Relaxed point defects in Fe7Al3 (C2/m)

Each is one defect in a periodic cell, named by the atoms that it adds and removes. Nearby atoms may have rearranged, and its site needn't be the most stable one. Unless it was free, the lattice is the bulk crystal's, which may come from another functional.

One Fe vacancy (Al27Fe62, net moment 151.8 μB), relaxed in r2SCAN:
89
Lattice="3.0308 -5.7007 8.818 3.0308 5.7007 8.818 -18.3217 0 -21.2351" pbc="T T T"
Fe -14.957 0 -16.383
Fe -13.561 0 -13.066
Fe -11.414 0 -11.698
Al -13 -1.904 -11.326
Al -13 1.904 -11.326
Fe -14.691 -3.757 -10.853
Fe -14.691 3.757 -10.853
Fe -14.661 0 -10.794
Fe -10.849 -1.925 -9.906
Fe -10.849 1.925 -9.906
Al -12.492 0 -9.351
Al -12.636 -3.897 -9.308
Al -12.636 3.897 -9.308
Fe -14.072 -1.888 -8.974
Fe -14.072 1.888 -8.974
Fe -10.229 -3.811 -8.29
Fe -10.19 0 -8.293
Fe -10.229 3.811 -8.29
Fe -11.902 -1.895 -7.625
Fe -11.902 1.895 -7.625
Al -7.888 0 -7.204
Fe -9.548 -1.901 -6.653
Fe -9.548 1.901 -6.653
Al -11.195 -3.793 -5.927
Al -11.206 0 -5.942
Al -11.195 3.793 -5.927
Fe -5.728 0 -5.762
Al -7.395 -1.905 -5.203
Al -7.395 1.905 -5.203
Fe -8.97 -3.8 -4.826
Fe -8.975 0 -4.823
Fe -8.97 3.8 -4.826
Fe -10.529 -1.898 -4.264
Fe -10.529 1.898 -4.264
Fe -5.09 -1.891 -4.136
Fe -5.09 1.891 -4.136
Fe -6.818 -3.789 -3.473
Fe -6.812 0 -3.478
Fe -6.818 3.789 -3.473
Fe -8.401 -1.872 -2.851
Fe -8.401 1.872 -2.851
Al -10.033 0 -2.495
Fe -4.464 0 -2.505
Al -6.129 -1.899 -1.8
Al -6.129 1.899 -1.8
Fe -7.827 0 -1.072
Al -2.319 0 -1.066
Fe -3.893 -1.905 -0.708
Fe -3.893 1.905 -0.708
Fe -5.451 -3.799 -0.126
Fe -5.443 0 -0.11
Fe -5.451 3.799 -0.126
Fe -0.015 0 -0.008
Fe -1.732 -1.897 0.662
Fe -1.732 1.897 0.662
Fe -3.276 -3.801 1.257
Fe -3.241 0 1.29
Fe -3.276 3.801 1.257
Al -4.858 -1.897 1.624
Al -4.858 1.897 1.624
Fe -6.517 0 2.176
Al -0.897 0 2.361
Fe -2.653 -1.89 3.073
Fe -2.653 1.89 3.073
Al -4.35 0 3.625
Fe -0.266 -1.906 3.995
Fe -0.266 1.906 3.995
Fe -2.008 0 4.665
Fe 1.865 -1.956 5.453
Fe 1.865 1.956 5.453
Al 0.358 0 5.63
Al 0.238 -3.808 5.766
Al 0.238 3.808 5.766
Fe -1.408 -1.876 6.27
Fe -1.408 1.876 6.27
Al -3.11 0 7
Fe 2.408 -3.816 7.213
Fe 2.399 0 7.197
Fe 2.408 3.816 7.213
Al 0.717 -1.896 7.739
Al 0.717 1.896 7.739
Fe -0.868 0 8.07
Fe 3.019 -1.874 8.79
Fe 3.019 1.874 8.79
Fe 1.29 0 9.464
Al 2.006 -1.887 11.155
Al 2.006 1.887 11.155
Fe 2.688 0 12.853
Fe 4.865 0 14.225

One Al vacancy (Al26Fe63, net moment 154.4 μB), relaxed in r2SCAN:
89
Lattice="3.0308 -5.7007 8.818 3.0308 5.7007 8.818 -18.3217 0 -21.2351" pbc="T T T"
Fe -17.107 0 -17.838
Fe -14.937 0 -16.464
Fe -13.565 0 -13.064
Fe -15.282 -1.908 -12.418
Fe -15.282 1.908 -12.418
Fe -11.409 0 -11.706
Al -12.986 -1.922 -11.334
Al -12.986 1.922 -11.334
Fe -14.621 -3.853 -10.786
Fe -14.655 0 -10.783
Fe -14.621 3.853 -10.786
Al -9.17 0 -10.623
Fe -10.824 -1.922 -9.928
Fe -10.824 1.922 -9.928
Al -12.5 -3.811 -9.363
Al -12.487 0 -9.371
Al -12.5 3.811 -9.363
Fe -14.081 -1.899 -8.982
Fe -14.081 1.899 -8.982
Fe -10.196 0 -8.288
Fe -11.902 -1.902 -7.642
Fe -11.902 1.902 -7.642
Al -7.905 0 -7.179
Fe -9.566 -1.883 -6.634
Fe -9.566 1.883 -6.634
Al -11.222 -3.799 -5.943
Al -11.216 0 -5.937
Al -11.222 3.799 -5.943
Fe -5.709 0 -5.795
Al -7.401 -1.88 -5.199
Al -7.401 1.88 -5.199
Fe -8.986 -3.775 -4.83
Fe -8.986 3.775 -4.83
Fe -9.01 0 -4.711
Fe -10.561 -1.896 -4.249
Fe -10.561 1.896 -4.249
Fe -12.189 0 -3.578
Fe -6.834 -3.786 -3.485
Fe -6.753 0 -3.504
Fe -6.834 3.786 -3.485
Fe -8.446 -1.768 -2.877
Fe -8.446 1.768 -2.877
Fe -4.451 0 -2.496
Al -6.139 -1.889 -1.815
Al -6.139 1.889 -1.815
Fe -7.833 0 -1.141
Al -2.277 0 -1.068
Fe -3.89 -1.893 -0.697
Fe -3.89 1.893 -0.697
Fe -5.459 -3.798 -0.108
Fe -5.465 0 -0.104
Fe -5.459 3.798 -0.108
Fe -7.165 -1.889 0.527
Fe -7.165 1.889 0.527
Fe -1.696 -1.894 0.65
Fe -1.696 1.894 0.65
Fe -3.275 -3.8 1.252
Fe -3.289 0 1.253
Fe -3.275 3.8 1.252
Al -4.877 -1.906 1.632
Al -4.877 1.906 1.632
Fe -6.54 0 2.18
Al -1.036 0 2.333
Fe -2.707 -1.9 3.049
Fe -2.707 1.9 3.049
Al -4.385 0 3.608
Fe -0.348 -1.894 4.025
Fe -0.348 1.894 4.025
Fe -2.048 -3.796 4.665
Fe -2.076 0 4.68
Fe -2.048 3.796 4.665
Fe 1.823 -1.897 5.38
Fe 1.823 1.897 5.38
Al 0.239 -3.8 5.762
Al 0.236 0 5.754
Al 0.239 3.8 5.762
Fe -1.444 -1.903 6.311
Fe -1.444 1.903 6.311
Fe 2.407 -3.807 7.174
Fe 2.412 0 7.175
Fe 2.407 3.807 7.174
Al 0.733 -1.903 7.738
Al 0.733 1.903 7.738
Fe -0.864 0 8.115
Fe 1.329 0 9.459
Al 2.013 -1.915 11.145
Al 2.013 1.915 11.145
Fe 2.679 0 12.843
Fe 4.86 0 14.195
